Relaxed point defects in Cu3Mn3Sn2Li4O16 (C2/m)

Each is one defect in a periodic cell, named by the atoms that it adds and removes. Nearby atoms may have rearranged, and its site needn't be the most stable one. Unless it was free, the lattice is the bulk crystal's, which may come from another functional.

One O vacancy (Cu9Li12Mn9O47Sn6, net moment 22 μB), relaxed in r2SCAN:
83
Lattice="-5.0758 -8.7212 -0.022 -5.0758 8.7212 -0.022 3.3405 0 -9.8961" pbc="T T T"
Cu -1.767 -2.927 -9.902
Mn -4.313 -1.461 -9.895
Mn 0.797 -1.449 -9.885
Cu 3.321 0.009 -9.878
Mn -4.313 1.477 -9.894
Mn 0.796 1.466 -9.888
Cu -1.767 2.943 -9.901
O -3.56 -5.8 -8.879
O -3.482 -2.917 -8.941
O -3.545 0.008 -8.855
O 1.625 0.009 -8.922
O -3.483 2.932 -8.94
O -3.561 5.817 -8.873
O -0.718 -4.29 -8.739
O -0.692 -1.471 -8.722
O -5.772 -1.412 -8.711
O -5.772 1.426 -8.711
O -0.693 1.489 -8.726
O -0.715 4.306 -8.738
Li -1.721 -5.778 -8.042
Li -1.68 0.009 -8.014
Li -1.719 5.792 -8.042
Sn -0.048 -2.899 -7.403
Sn -5.123 0.008 -7.404
Sn -0.045 2.913 -7.402
Li -3.408 -2.908 -6.707
Li 1.716 0.009 -6.664
Li -3.405 2.925 -6.701
O -4.312 -4.47 -6.076
O -1.59 -2.858 -6.084
O 0.834 -1.6 -6.061
O -6.622 0.008 -6.053
O 0.864 1.626 -6.082
O -1.586 2.873 -6.084
O -4.312 4.491 -6.075
O -1.901 -5.665 -6.046
O -4.235 -1.276 -6.031
O -1.748 0.008 -5.998
O -4.233 1.29 -6.029
O -1.91 5.688 -6.045
Mn -3.273 0.006 -5.072
Mn -3.405 -5.775 -4.986
Cu -0.906 -4.345 -4.953
Cu -5.949 -1.464 -4.991
Cu -5.949 1.482 -4.992
Cu -0.904 4.362 -4.955
Mn -3.407 5.793 -4.98
Cu -0.839 -1.463 -4.925
Cu -0.838 1.48 -4.925
O -5.022 -5.79 -3.944
O -7.656 -1.6 -3.887
O -2.61 -1.285 -3.854
O -7.654 1.617 -3.89
O -5.028 5.811 -3.939
O -2.586 -4.479 -3.837
O -5.269 -2.865 -3.835
O -0.179 0.01 -3.784
O -2.655 1.279 -3.83
O -5.27 2.885 -3.835
O -2.589 4.496 -3.838
Li -8.508 0.009 -3.252
Li -3.459 -2.896 -3.204
Li -3.464 2.909 -3.198
Sn -6.818 -2.891 -2.528
Sn -1.739 0.008 -2.494
Sn -6.819 2.908 -2.528
Li -5.161 -5.805 -1.882
Li -5.162 5.823 -1.876
O -6.18 -4.316 -1.214
O -6.161 -1.517 -1.16
O -1.086 -1.405 -1.176
O -1.086 1.423 -1.178
O -6.163 1.533 -1.16
O -6.178 4.33 -1.21
O -3.308 -5.811 -1.044
O -3.394 -2.892 -0.966
O -8.46 0.008 -0.963
Li -5.153 0.009 -1.049
O -3.282 0.006 -1.028
O -3.396 2.908 -0.968
O -3.308 5.828 -1.045
Mn -2.57 -4.346 -0.011
Mn -2.57 4.361 -0.013
